Relaxed structures from a DFT study of interstitial H at the 1/2⟨111⟩ screw dislocation in Nb (Im-3m)

They can include metastable forms and reference structures, such as a clean host or a free molecule. Learned potentials proposed many of the starting structures, and made any amorphous part.

The defect in the dipole's cell (HNb405), relaxed in PBEsol with the first 204 atoms held:
406
Lattice="20.0833 -20.8592 1.4861 20.0833 20.8592 -1.4861 0 0 8.5031" pbc="T T T"
Nb 20.99 17.399 -1.175
Nb 15.645 8.146 -0.403
Nb 23.69 12.772 -0.394
Nb 19.711 10.424 -0.332
Nb 19.703 15.042 -0.294
Nb 15.62 3.591 -0.241
Nb 6.013 5.881 -0.106
Nb 15.473 -1.025 0.122
Nb 10.142 3.651 0.221
Nb 10.147 8.156 0.206
Nb 4.822 -1.022 0.353
Nb 26.31 12.783 0.428
Nb 14.277 5.873 0.534
Nb 14.278 10.423 0.451
Nb 11.457 -8.085 0.644
Nb 11.462 -3.385 0.558
Nb 18.362 8.129 0.621
Nb 22.372 10.425 0.586
Nb 18.365 12.718 0.604
Nb 22.359 15.099 0.624
Nb 8.775 1.329 0.714
Nb 4.669 3.598 0.686
Nb 7.535 -5.726 0.917
Nb 14.212 1.311 0.86
Nb 8.76 5.883 1.038
Nb 18.024 -5.757 1.225
Nb 3.562 -3.392 1.203
Nb 7.447 -1.036 1.178
Nb 22.016 -12.722 1.275
Nb 18.009 -10.43 1.293
Nb 14.088 -3.372 1.294
Nb 12.903 8.155 1.34
Nb 14.072 -8.076 1.438
Nb 3.401 1.272 1.47
Nb 12.898 3.611 1.486
Nb 17.011 10.423 1.508
Nb 24.991 15.132 1.475
Nb 17.003 5.857 1.586
Nb 21.047 12.747 1.558
Nb 10.148 -5.739 1.67
Nb 10.145 -1.034 1.655
Nb 20.99 17.399 1.659
Nb 16.892 1.268 1.823
Nb 7.389 3.617 1.793
Nb 20.809 -19.681 2.008
Nb 6.207 -3.37 2.03
Nb 16.736 -3.391 2.119
Nb 12.847 -1.041 2.131
Nb 20.678 -15.047 2.173
Nb 20.67 -10.429 2.211
Nb 11.53 5.879 2.225
Nb 16.691 -12.777 2.273
Nb 24.733 -12.705 2.3
Nb 16.692 -8.084 2.259
Nb 2.158 -1.094 2.29
Nb 12.761 -5.727 2.421
Nb 6.077 1.315 2.434
Nb 15.645 8.146 2.431
Nb 23.69 12.772 2.44
Nb 19.711 10.424 2.502
Nb 19.703 15.042 2.541
Nb 11.511 1.324 2.578
Nb 15.62 3.591 2.593
Nb 8.84 -8.084 2.707
Nb 6.013 5.881 2.729
Nb 8.831 -3.384 2.768
Nb 15.473 -1.025 2.956
Nb 10.147 8.156 3.04
Nb 19.392 -17.403 3.054
Nb 19.336 -8.107 3.14
Nb 10.142 3.651 3.055
Nb 23.371 -14.994 3.162
Nb 19.334 -12.752 3.156
Nb 23.37 -10.428 3.205
Nb 15.388 -5.726 3.211
Nb 4.822 -1.022 3.187
Nb 15.38 -10.431 3.275
Nb 14.278 10.423 3.285
Nb 26.31 12.783 3.262
Nb 27.473 -12.699 3.39
Nb 11.462 -3.385 3.392
Nb 14.277 5.873 3.369
Nb 22.372 10.425 3.42
Nb 18.365 12.718 3.439
Nb 11.457 -8.085 3.478
Nb 8.775 1.329 3.548
Nb 4.669 3.598 3.52
Nb 18.362 8.129 3.456
Nb 22.359 15.099 3.459
Nb 14.212 1.311 3.694
Nb 7.535 -5.726 3.752
Nb 8.76 5.883 3.872
Nb 22.059 -17.322 4
Nb 3.562 -3.392 4.038
Nb 7.447 -1.036 4.012
Nb 22.016 -12.722 4.109
Nb 18.009 -10.43 4.128
Nb 18.024 -5.757 4.059
Nb 14.088 -3.372 4.128
Nb 12.903 8.155 4.175
Nb 14.072 -8.076 4.272
Nb 3.401 1.272 4.305
Nb 12.898 3.611 4.321
Nb 17.011 10.423 4.342
Nb 24.991 15.132 4.309
Nb 17.003 5.857 4.421
Nb 21.047 12.747 4.392
Nb 10.148 -5.739 4.504
Nb 10.145 -1.034 4.489
Nb 20.99 17.399 4.494
Nb 7.389 3.617 4.627
Nb 16.892 1.268 4.657
Nb 20.809 -19.681 4.843
Nb 6.207 -3.37 4.864
Nb 20.678 -15.047 5.007
Nb 20.67 -10.429 5.046
Nb 16.736 -3.391 4.953
Nb 12.847 -1.041 4.966
Nb 16.691 -12.777 5.107
Nb 24.733 -12.705 5.135
Nb 16.692 -8.084 5.093
Nb 2.158 -1.094 5.124
Nb 11.53 5.879 5.059
Nb 12.761 -5.727 5.255
Nb 6.077 1.315 5.268
Nb 15.645 8.146 5.265
Nb 19.711 10.424 5.336
Nb 23.69 12.772 5.275
Nb 11.511 1.324 5.412
Nb 15.62 3.591 5.428
Nb 19.703 15.042 5.375
Nb 8.84 -8.084 5.541
Nb 8.831 -3.384 5.602
Nb 6.013 5.881 5.563
Nb 15.473 -1.025 5.79
Nb 19.392 -17.404 5.888
Nb 10.142 3.651 5.89
Nb 10.147 8.156 5.874
Nb 23.371 -14.994 5.996
Nb 19.334 -12.752 5.99
Nb 23.37 -10.427 6.039
Nb 19.336 -8.107 5.975
Nb 15.388 -5.726 6.045
Nb 4.822 -1.022 6.022
Nb 15.38 -10.431 6.11
Nb 14.278 10.423 6.12
Nb 26.31 12.783 6.096
Nb 27.473 -12.699 6.225
Nb 11.462 -3.385 6.226
Nb 14.277 5.873 6.203
Nb 11.457 -8.085 6.313
Nb 18.362 8.129 6.29
Nb 22.372 10.425 6.254
Nb 18.365 12.718 6.273
Nb 22.359 15.099 6.293
Nb 8.775 1.329 6.382
Nb 4.669 3.598 6.355
Nb 14.212 1.311 6.529
Nb 7.535 -5.726 6.586
Nb 8.76 5.883 6.706
Nb 22.059 -17.322 6.834
Nb 7.447 -1.036 6.847
Nb 22.016 -12.722 6.943
Nb 18.024 -5.757 6.894
Nb 3.562 -3.392 6.872
Nb 18.009 -10.43 6.962
Nb 14.088 -3.372 6.962
Nb 12.903 8.155 7.009
Nb 14.072 -8.075 7.106
Nb 3.401 1.272 7.139
Nb 24.991 15.132 7.143
Nb 12.898 3.611 7.155
Nb 17.011 10.423 7.177
Nb 21.047 12.747 7.226
Nb 10.148 -5.739 7.339
Nb 10.145 -1.034 7.324
Nb 17.003 5.857 7.255
Nb 16.892 1.268 7.491
Nb 7.389 3.617 7.461
Nb 20.809 -19.681 7.677
Nb 6.207 -3.37 7.699
Nb 20.678 -15.047 7.841
Nb 16.736 -3.391 7.787
Nb 12.847 -1.041 7.8
Nb 16.691 -12.777 7.942
Nb 20.67 -10.429 7.88
Nb 16.692 -8.084 7.927
Nb 11.53 5.879 7.894
Nb 24.733 -12.705 7.969
Nb 2.158 -1.094 7.958
Nb 12.761 -5.727 8.089
Nb 6.077 1.315 8.103
Nb 11.511 1.324 8.247
Nb 8.84 -8.084 8.375
Nb 8.831 -3.384 8.437
Nb 19.392 -17.403 8.723
Nb 23.371 -14.994 8.831
Nb 19.334 -12.752 8.824
Nb 19.336 -8.107 8.809
Nb 15.38 -10.431 8.944
Nb 23.37 -10.427 8.874
Nb 15.388 -5.726 8.88
Nb 27.473 -12.699 9.059
Nb 22.059 -17.322 9.669
Nb 11.527 10.424 -0.653
Nb 27.618 10.428 -0.595
Nb 23.689 8.083 -0.387
Nb 15.65 12.699 -0.419
Nb 19.698 5.809 -0.265
Nb 19.57 1.177 -0.07
Nb 34.177 3.37 -0.146
Nb 19.573 19.677 -0.128
Nb 30.25 1.026 0.238
Nb 30.235 5.729 0.206
Nb 27.484 -3.639 0.418
Nb 36.982 -1.276 0.413
Nb 26.31 8.074 0.435
Nb 26.291 3.374 0.565
Nb 22.354 5.758 0.645
Nb 32.938 1.035 0.718
Nb 36.821 3.388 0.678
Nb 18.324 17.318 0.715
Nb 18.317 3.533 0.763
Nb 31.628 -5.895 0.854
Nb 22.245 1.088 0.851
Nb 26.173 -1.317 1.019
Nb 18.139 -1.093 1.016
Nb 32.847 5.723 0.961
Nb 22.062 -3.538 1.113
Nb 35.717 -3.603 1.199
Nb 31.613 -1.344 1.174
Nb 28.925 8.079 1.231
Nb 18.023 -15.103 1.255
Nb 22.019 -8.134 1.257
Nb 26.104 -5.88 1.346
Nb 28.916 3.378 1.307
Nb 12.911 12.692 1.327
Nb 26.102 -10.428 1.428
Nb 25.002 10.429 1.435
Nb 14.072 -12.788 1.452
Nb 35.56 1.02 1.534
Nb 24.99 5.729 1.489
Nb 21.043 8.105 1.569
Nb 17.012 14.989 1.554
Nb 10.149 -10.433 1.681
Nb 30.237 -8.168 1.679
Nb 30.247 -3.665 1.668
Nb 24.904 1.029 1.733
Nb 20.986 3.454 1.698
Nb 20.812 -1.183 1.943
Nb 31.549 3.379 1.947
Nb 34.373 -5.888 1.991
Nb 31.541 8.078 2.005
Nb 20.681 -5.814 2.139
Nb 24.759 -3.593 2.123
Nb 28.883 -1.361 2.213
Nb 11.527 10.424 2.182
Nb 27.618 10.429 2.24
Nb 24.734 -8.151 2.282
Nb 34.304 -1.317 2.288
Nb 27.619 5.728 2.279
Nb 38.224 1.089 2.426
Nb 23.688 8.085 2.447
Nb 15.65 12.699 2.415
Nb 12.764 -10.432 2.471
Nb 28.854 -10.433 2.536
Nb 28.854 -5.895 2.498
Nb 27.521 1.049 2.533
Nb 23.638 3.397 2.577
Nb 19.697 5.809 2.569
Nb 34.176 3.368 2.687
Nb 19.573 19.677 2.706
Nb 19.57 1.177 2.764
Nb 32.999 -3.624 2.929
Nb 23.49 -1.274 2.882
Nb 19.393 -3.458 3.007
Nb 30.23 5.73 3.04
Nb 23.376 -5.861 3.125
Nb 30.232 1.025 3.063
Nb 15.391 -15.135 3.24
Nb 27.484 -3.628 3.247
Nb 36.981 -1.276 3.247
Nb 26.309 8.077 3.269
Nb 27.476 -8.164 3.375
Nb 26.282 3.387 3.397
Nb 36.822 3.388 3.512
Nb 22.351 5.76 3.479
Nb 18.324 17.318 3.549
Nb 32.934 1.037 3.552
Nb 18.316 3.533 3.597
Nb 31.626 -5.895 3.686
Nb 22.24 1.091 3.686
Nb 32.848 5.722 3.796
Nb 22.061 -3.54 3.946
Nb 26.164 -1.317 3.856
Nb 18.139 -1.093 3.85
Nb 35.717 -3.601 4.032
Nb 31.603 -1.339 4.007
Nb 18.024 -15.103 4.09
Nb 22.019 -8.135 4.091
Nb 28.915 3.385 4.14
Nb 28.925 8.08 4.066
Nb 26.102 -5.879 4.183
Nb 12.911 12.692 4.162
Nb 14.071 -12.788 4.286
Nb 26.102 -10.428 4.262
Nb 24.987 5.734 4.322
Nb 25.002 10.429 4.27
Nb 35.56 1.019 4.366
Nb 21.043 8.105 4.404
Nb 17.012 14.989 4.388
Nb 10.15 -10.433 4.516
Nb 30.236 -8.166 4.513
Nb 30.245 -3.669 4.499
Nb 20.983 3.455 4.533
Nb 24.88 1.037 4.564
Nb 34.373 -5.886 4.825
Nb 20.809 -1.185 4.778
Nb 31.559 3.387 4.777
Nb 31.542 8.078 4.839
Nb 20.681 -5.814 4.974
Nb 24.753 -3.593 4.957
Nb 28.875 -1.363 5.025
Nb 11.527 10.424 5.016
Nb 24.735 -8.151 5.116
Nb 34.306 -1.319 5.121
Nb 27.621 5.727 5.115
Nb 27.618 10.428 5.075
Nb 15.65 12.7 5.249
Nb 12.765 -10.432 5.305
Nb 28.851 -5.894 5.333
Nb 27.489 1.089 5.332
Nb 38.225 1.089 5.26
Nb 23.688 8.083 5.283
Nb 28.855 -10.432 5.37
Nb 23.634 3.397 5.414
Nb 19.697 5.808 5.405
Nb 34.18 3.37 5.521
Nb 19.573 19.677 5.54
Nb 19.568 1.177 5.599
Nb 23.482 -1.273 5.72
Nb 33.001 -3.623 5.762
Nb 19.391 -3.458 5.842
Nb 30.258 1.038 5.888
Nb 30.235 5.731 5.875
Nb 23.375 -5.861 5.96
Nb 15.393 -15.135 6.074
Nb 27.482 -3.625 6.075
Nb 36.983 -1.276 6.081
Nb 26.311 8.074 6.104
Nb 27.477 -8.164 6.21
Nb 26.281 3.387 6.232
Nb 36.822 3.388 6.347
Nb 22.353 5.757 6.315
Nb 32.948 1.036 6.381
Nb 18.315 3.532 6.432
Nb 18.324 17.318 6.384
Nb 31.627 -5.894 6.521
Nb 22.24 1.089 6.523
H 28.599 0.016 6.566
Nb 32.849 5.724 6.631
Nb 26.155 -1.323 6.688
Nb 18.138 -1.093 6.685
Nb 22.061 -3.537 6.781
Nb 31.618 -1.34 6.838
Nb 18.023 -15.103 6.924
Nb 22.018 -8.134 6.926
Nb 35.719 -3.603 6.866
Nb 28.927 8.079 6.899
Nb 26.103 -5.877 7.014
Nb 28.921 3.382 6.979
Nb 12.911 12.692 6.996
Nb 14.072 -12.787 7.12
Nb 26.102 -10.428 7.097
Nb 25.003 10.427 7.104
Nb 35.559 1.019 7.202
Nb 24.993 5.725 7.157
Nb 21.044 8.104 7.238
Nb 17.012 14.989 7.222
Nb 30.235 -8.167 7.347
Nb 30.255 -3.676 7.34
Nb 10.15 -10.433 7.35
Nb 24.907 1.026 7.408
Nb 20.984 3.454 7.368
Nb 20.808 -1.183 7.612
Nb 31.554 3.378 7.613
Nb 34.374 -5.887 7.66
Nb 31.542 8.079 7.674
Nb 20.681 -5.813 7.808
Nb 24.755 -3.592 7.79
Nb 28.911 -1.414 7.925
Nb 27.625 5.724 7.949
Nb 24.735 -8.15 7.951
Nb 34.309 -1.321 7.956
Nb 12.765 -10.431 8.139
Nb 38.225 1.089 8.094
Nb 28.854 -10.433 8.204
Nb 28.854 -5.897 8.167
Nb 27.546 1.033 8.212
Nb 23.642 3.392 8.247
Nb 23.488 -1.274 8.55
Nb 33.003 -3.624 8.597
Nb 19.392 -3.458 8.676
Nb 23.376 -5.859 8.794
Nb 15.392 -15.135 8.909
Nb 27.477 -8.164 9.044

The defect in the dipole's cell (HNb405), relaxed in PBEsol with the first 207 atoms held:
406
Lattice="20.0833 -20.8592 1.4861 20.0833 20.8592 -1.4861 0 0 8.5031" pbc="T T T"
Nb 20.99 17.399 -1.175
Nb 27.617 10.427 -0.593
Nb 15.645 8.146 -0.403
Nb 23.69 12.772 -0.394
Nb 19.699 5.807 -0.261
Nb 19.711 10.424 -0.332
Nb 15.62 3.591 -0.241
Nb 6.013 5.881 -0.106
Nb 15.473 -1.025 0.122
Nb 10.142 3.651 0.221
Nb 10.147 8.156 0.206
Nb 4.822 -1.022 0.353
Nb 26.31 12.783 0.428
Nb 14.277 5.873 0.534
Nb 11.457 -8.085 0.644
Nb 11.462 -3.385 0.558
Nb 18.362 8.129 0.621
Nb 22.372 10.425 0.586
Nb 22.359 15.099 0.624
Nb 8.775 1.329 0.714
Nb 4.669 3.598 0.686
Nb 18.316 3.533 0.764
Nb 7.535 -5.726 0.917
Nb 14.212 1.311 0.86
Nb 18.139 -1.093 1.017
Nb 8.76 5.883 1.038
Nb 18.024 -5.757 1.225
Nb 3.562 -3.392 1.203
Nb 7.447 -1.036 1.178
Nb 22.016 -12.722 1.275
Nb 18.009 -10.43 1.293
Nb 14.088 -3.372 1.294
Nb 12.903 8.155 1.34
Nb 14.072 -8.076 1.438
Nb 25.001 10.426 1.438
Nb 3.401 1.272 1.47
Nb 12.898 3.611 1.486
Nb 17.011 10.423 1.508
Nb 24.991 15.132 1.475
Nb 17.003 5.857 1.586
Nb 21.045 8.102 1.573
Nb 21.047 12.747 1.558
Nb 10.148 -5.739 1.67
Nb 10.145 -1.034 1.655
Nb 20.99 17.399 1.659
Nb 16.892 1.268 1.823
Nb 7.389 3.617 1.793
Nb 6.207 -3.37 2.03
Nb 16.736 -3.391 2.119
Nb 12.847 -1.041 2.131
Nb 20.678 -15.047 2.173
Nb 20.67 -10.429 2.211
Nb 11.53 5.879 2.225
Nb 27.617 10.427 2.242
Nb 24.733 -12.705 2.3
Nb 16.692 -8.084 2.259
Nb 2.158 -1.094 2.29
Nb 12.761 -5.727 2.421
Nb 6.077 1.315 2.434
Nb 15.645 8.146 2.431
Nb 23.69 12.772 2.44
Nb 12.764 -10.432 2.472
Nb 19.711 10.424 2.502
Nb 11.511 1.324 2.578
Nb 15.62 3.591 2.593
Nb 19.699 5.807 2.573
Nb 8.84 -8.084 2.707
Nb 6.013 5.881 2.729
Nb 8.831 -3.384 2.768
Nb 15.473 -1.025 2.956
Nb 10.147 8.156 3.04
Nb 19.336 -8.107 3.14
Nb 10.142 3.651 3.055
Nb 23.371 -14.994 3.162
Nb 19.334 -12.752 3.156
Nb 23.37 -10.428 3.205
Nb 15.388 -5.726 3.211
Nb 4.822 -1.022 3.187
Nb 15.38 -10.431 3.275
Nb 26.31 12.783 3.262
Nb 27.473 -12.699 3.39
Nb 11.462 -3.385 3.392
Nb 14.277 5.873 3.369
Nb 22.372 10.425 3.42
Nb 11.457 -8.085 3.478
Nb 8.775 1.329 3.548
Nb 4.669 3.598 3.52
Nb 18.362 8.129 3.456
Nb 22.359 15.099 3.459
Nb 18.316 3.533 3.599
Nb 14.212 1.311 3.694
Nb 7.535 -5.726 3.752
Nb 18.139 -1.093 3.851
Nb 8.76 5.883 3.872
Nb 22.059 -17.322 4
Nb 3.562 -3.392 4.038
Nb 7.447 -1.036 4.012
Nb 22.016 -12.722 4.109
Nb 18.009 -10.43 4.128
Nb 18.024 -5.757 4.059
Nb 14.088 -3.372 4.128
Nb 12.903 8.155 4.175
Nb 14.072 -8.076 4.272
Nb 3.401 1.272 4.305
Nb 12.898 3.611 4.321
Nb 17.011 10.423 4.342
Nb 25.001 10.426 4.272
Nb 24.991 15.132 4.309
Nb 17.003 5.857 4.421
Nb 21.044 8.102 4.407
Nb 21.047 12.747 4.392
Nb 10.148 -5.739 4.504
Nb 10.145 -1.034 4.489
Nb 20.99 17.399 4.494
Nb 7.389 3.617 4.627
Nb 16.892 1.268 4.657
Nb 6.207 -3.37 4.864
Nb 20.678 -15.047 5.007
Nb 20.67 -10.429 5.046
Nb 16.736 -3.391 4.953
Nb 12.847 -1.041 4.966
Nb 24.733 -12.705 5.135
Nb 16.692 -8.084 5.093
Nb 2.158 -1.094 5.124
Nb 11.53 5.879 5.059
Nb 27.617 10.427 5.076
Nb 12.764 -10.432 5.306
Nb 12.761 -5.727 5.255
Nb 6.077 1.315 5.268
Nb 15.645 8.146 5.265
Nb 19.711 10.424 5.336
Nb 23.69 12.772 5.275
Nb 11.511 1.324 5.412
Nb 15.62 3.591 5.428
Nb 19.699 5.807 5.407
Nb 8.84 -8.084 5.541
Nb 8.831 -3.384 5.602
Nb 6.013 5.881 5.563
Nb 15.473 -1.025 5.79
Nb 10.142 3.651 5.89
Nb 10.147 8.156 5.874
Nb 23.371 -14.994 5.996
Nb 19.334 -12.752 5.99
Nb 23.37 -10.427 6.039
Nb 19.336 -8.107 5.975
Nb 15.388 -5.726 6.045
Nb 4.822 -1.022 6.022
Nb 15.38 -10.431 6.11
Nb 26.31 12.783 6.096
Nb 27.473 -12.699 6.225
Nb 11.462 -3.385 6.226
Nb 14.277 5.873 6.203
Nb 11.457 -8.085 6.313
Nb 18.362 8.129 6.29
Nb 22.372 10.425 6.254
Nb 22.359 15.099 6.293
Nb 8.775 1.329 6.382
Nb 18.316 3.533 6.433
Nb 4.669 3.598 6.355
Nb 14.212 1.311 6.529
Nb 7.535 -5.726 6.586
Nb 18.139 -1.093 6.686
Nb 8.76 5.883 6.706
Nb 22.059 -17.322 6.834
Nb 7.447 -1.036 6.847
Nb 22.016 -12.722 6.943
Nb 18.024 -5.757 6.894
Nb 3.562 -3.392 6.872
Nb 18.009 -10.43 6.962
Nb 14.088 -3.372 6.962
Nb 12.903 8.155 7.009
Nb 14.072 -8.075 7.106
Nb 3.401 1.272 7.139
Nb 25.001 10.426 7.107
Nb 24.991 15.132 7.143
Nb 12.898 3.611 7.155
Nb 21.045 8.102 7.242
Nb 17.011 10.423 7.177
Nb 21.047 12.747 7.226
Nb 10.148 -5.739 7.339
Nb 10.145 -1.034 7.324
Nb 17.003 5.857 7.255
Nb 16.892 1.268 7.491
Nb 7.389 3.617 7.461
Nb 6.207 -3.37 7.699
Nb 20.678 -15.047 7.841
Nb 16.736 -3.391 7.787
Nb 12.847 -1.041 7.8
Nb 20.67 -10.429 7.88
Nb 16.692 -8.084 7.927
Nb 11.53 5.879 7.894
Nb 24.733 -12.705 7.969
Nb 2.158 -1.094 7.958
Nb 12.764 -10.432 8.14
Nb 12.761 -5.727 8.089
Nb 6.077 1.315 8.103
Nb 11.511 1.324 8.247
Nb 8.84 -8.084 8.375
Nb 8.831 -3.384 8.437
Nb 23.371 -14.994 8.831
Nb 19.334 -12.752 8.824
Nb 19.336 -8.107 8.809
Nb 15.38 -10.431 8.944
Nb 23.37 -10.427 8.874
Nb 15.388 -5.726 8.88
Nb 27.473 -12.699 9.059
Nb 22.059 -17.322 9.669
Nb 11.528 10.424 -0.655
Nb 23.689 8.08 -0.38
Nb 15.65 12.699 -0.422
Nb 19.705 15.041 -0.294
Nb 23.642 3.39 -0.239
Nb 34.176 3.367 -0.15
Nb 19.569 1.178 -0.066
Nb 19.575 19.677 -0.13
Nb 30.238 5.739 0.212
Nb 30.221 1.038 0.273
Nb 27.469 -3.632 0.397
Nb 36.984 -1.275 0.408
Nb 26.309 8.071 0.441
Nb 14.28 10.423 0.451
Nb 26.29 3.369 0.59
Nb 18.366 12.718 0.605
Nb 32.939 1.034 0.7
Nb 36.822 3.387 0.676
Nb 22.357 5.754 0.654
Nb 18.325 17.317 0.713
Nb 31.624 -5.893 0.839
Nb 22.239 1.09 0.863
Nb 26.151 -1.318 1.022
Nb 32.85 5.724 0.961
Nb 22.06 -3.539 1.116
Nb 31.603 -1.342 1.138
Nb 35.72 -3.605 1.192
Nb 28.925 8.081 1.235
Nb 18.024 -15.103 1.255
Nb 22.018 -8.135 1.256
Nb 26.102 -5.883 1.341
Nb 28.919 3.385 1.33
Nb 12.909 12.693 1.322
Nb 26.103 -10.43 1.427
Nb 14.074 -12.787 1.452
Nb 35.561 1.02 1.527
Nb 24.992 5.723 1.503
Nb 17.012 14.99 1.551
Nb 10.149 -10.43 1.683
Nb 30.236 -8.166 1.672
Nb 30.237 -3.661 1.652
Nb 20.986 3.454 1.705
Nb 24.902 1.026 1.762
Nb 20.808 -1.182 1.948
Nb 20.81 -19.681 2.009
Nb 34.371 -5.886 1.984
Nb 31.553 3.383 1.951
Nb 31.543 8.082 2.007
Nb 20.68 -5.814 2.14
Nb 24.747 -3.604 2.119
Nb 28.854 -1.339 2.133
Nb 11.528 10.425 2.179
Nb 16.693 -12.776 2.273
Nb 24.735 -8.155 2.28
Nb 34.307 -1.319 2.273
Nb 27.621 5.724 2.294
Nb 38.226 1.09 2.423
Nb 15.649 12.7 2.413
Nb 28.855 -10.433 2.533
Nb 28.852 -5.893 2.484
Nb 23.689 8.081 2.455
Nb 19.705 15.042 2.54
Nb 27.531 1.035 2.588
Nb 23.641 3.39 2.595
Nb 34.179 3.366 2.682
Nb 19.574 19.677 2.705
Nb 19.569 1.178 2.768
Nb 32.996 -3.624 2.913
Nb 23.486 -1.273 2.894
Nb 19.393 -3.457 3.01
Nb 30.236 5.743 3.043
Nb 19.393 -17.403 3.054
Nb 23.374 -5.866 3.126
Nb 30.227 1.033 3.086
Nb 15.393 -15.136 3.24
Nb 27.472 -3.633 3.223
Nb 36.983 -1.275 3.243
Nb 26.309 8.072 3.276
Nb 14.279 10.423 3.285
Nb 27.478 -8.164 3.371
Nb 26.29 3.371 3.421
Nb 18.366 12.718 3.438
Nb 32.938 1.037 3.537
Nb 36.822 3.387 3.51
Nb 22.357 5.754 3.488
Nb 18.327 17.317 3.546
Nb 31.623 -5.892 3.671
Nb 22.239 1.09 3.698
Nb 26.151 -1.322 3.848
Nb 32.85 5.724 3.796
Nb 35.719 -3.601 4.024
Nb 22.061 -3.538 3.952
Nb 31.604 -1.349 3.951
Nb 18.024 -15.103 4.089
Nb 22.018 -8.135 4.091
Nb 28.925 8.084 4.069
Nb 26.1 -5.885 4.179
Nb 28.923 3.389 4.161
Nb 12.91 12.691 4.157
Nb 14.074 -12.787 4.286
Nb 26.103 -10.43 4.261
Nb 24.991 5.724 4.337
Nb 35.561 1.018 4.36
Nb 17.013 14.99 4.386
Nb 10.149 -10.43 4.517
Nb 30.236 -8.164 4.506
Nb 30.238 -3.667 4.485
Nb 20.986 3.453 4.54
Nb 24.906 1.027 4.596
Nb 20.811 -19.681 4.843
Nb 34.372 -5.886 4.819
Nb 20.81 -1.181 4.782
Nb 31.562 3.404 4.778
Nb 31.543 8.081 4.843
Nb 28.825 -1.343 4.902
Nb 20.68 -5.813 4.975
Nb 24.753 -3.6 4.956
Nb 11.528 10.425 5.014
Nb 16.693 -12.776 5.108
Nb 24.736 -8.153 5.115
Nb 34.307 -1.319 5.107
Nb 27.62 5.726 5.127
Nb 15.65 12.7 5.247
Nb 28.851 -5.889 5.319
Nb 38.226 1.09 5.257
Nb 23.689 8.081 5.288
Nb 28.855 -10.432 5.367
Nb 27.528 1.047 5.42
Nb 23.642 3.388 5.43
Nb 19.705 15.042 5.374
Nb 34.18 3.365 5.518
Nb 19.575 19.677 5.539
Nb 19.569 1.178 5.603
Nb 33.006 -3.633 5.747
Nb 23.489 -1.272 5.731
Nb 19.393 -3.457 5.844
Nb 19.393 -17.404 5.889
Nb 30.232 1.089 5.912
Nb 30.238 5.743 5.88
Nb 23.373 -5.864 5.96
Nb 15.393 -15.136 6.074
Nb 27.479 -3.621 6.053
Nb 36.986 -1.275 6.073
Nb 26.309 8.072 6.11
Nb 14.279 10.423 6.12
Nb 27.478 -8.164 6.206
Nb 26.29 3.369 6.256
Nb 36.822 3.387 6.345
Nb 22.357 5.754 6.323
Nb 18.367 12.717 6.273
H 29.898 -0.734 6.384
Nb 32.933 1.033 6.37
Nb 18.324 17.317 6.38
Nb 31.622 -5.893 6.508
Nb 22.239 1.091 6.532
Nb 32.852 5.726 6.634
Nb 26.164 -1.317 6.694
Nb 22.061 -3.54 6.784
Nb 31.653 -1.365 6.813
Nb 18.023 -15.103 6.924
Nb 22.018 -8.135 6.926
Nb 35.722 -3.603 6.859
Nb 28.926 8.082 6.903
Nb 26.103 -5.88 7.006
Nb 28.918 3.399 6.998
Nb 12.91 12.692 6.991
Nb 14.074 -12.787 7.12
Nb 26.102 -10.429 7.096
Nb 35.56 1.021 7.195
Nb 24.991 5.723 7.171
Nb 17.014 14.987 7.221
Nb 30.235 -8.165 7.34
Nb 30.244 -3.669 7.324
Nb 10.149 -10.431 7.352
Nb 24.905 1.022 7.43
Nb 20.986 3.454 7.374
Nb 20.81 -1.181 7.615
Nb 31.553 3.382 7.62
Nb 20.811 -19.681 7.677
Nb 34.372 -5.888 7.654
Nb 31.543 8.084 7.677
Nb 20.68 -5.813 7.809
Nb 24.754 -3.6 7.787
Nb 16.693 -12.776 7.942
Nb 24.736 -8.153 7.949
Nb 28.836 -1.362 7.868
Nb 34.328 -1.321 7.948
Nb 27.621 5.724 7.962
Nb 38.226 1.09 8.091
Nb 28.855 -10.432 8.201
Nb 28.856 -5.891 8.153
Nb 27.527 1.04 8.258
Nb 33 -3.624 8.585
Nb 23.484 -1.273 8.559
Nb 19.393 -17.404 8.723
Nb 19.393 -3.457 8.678
Nb 23.375 -5.865 8.793
Nb 15.393 -15.136 8.908
Nb 27.478 -8.164 9.04
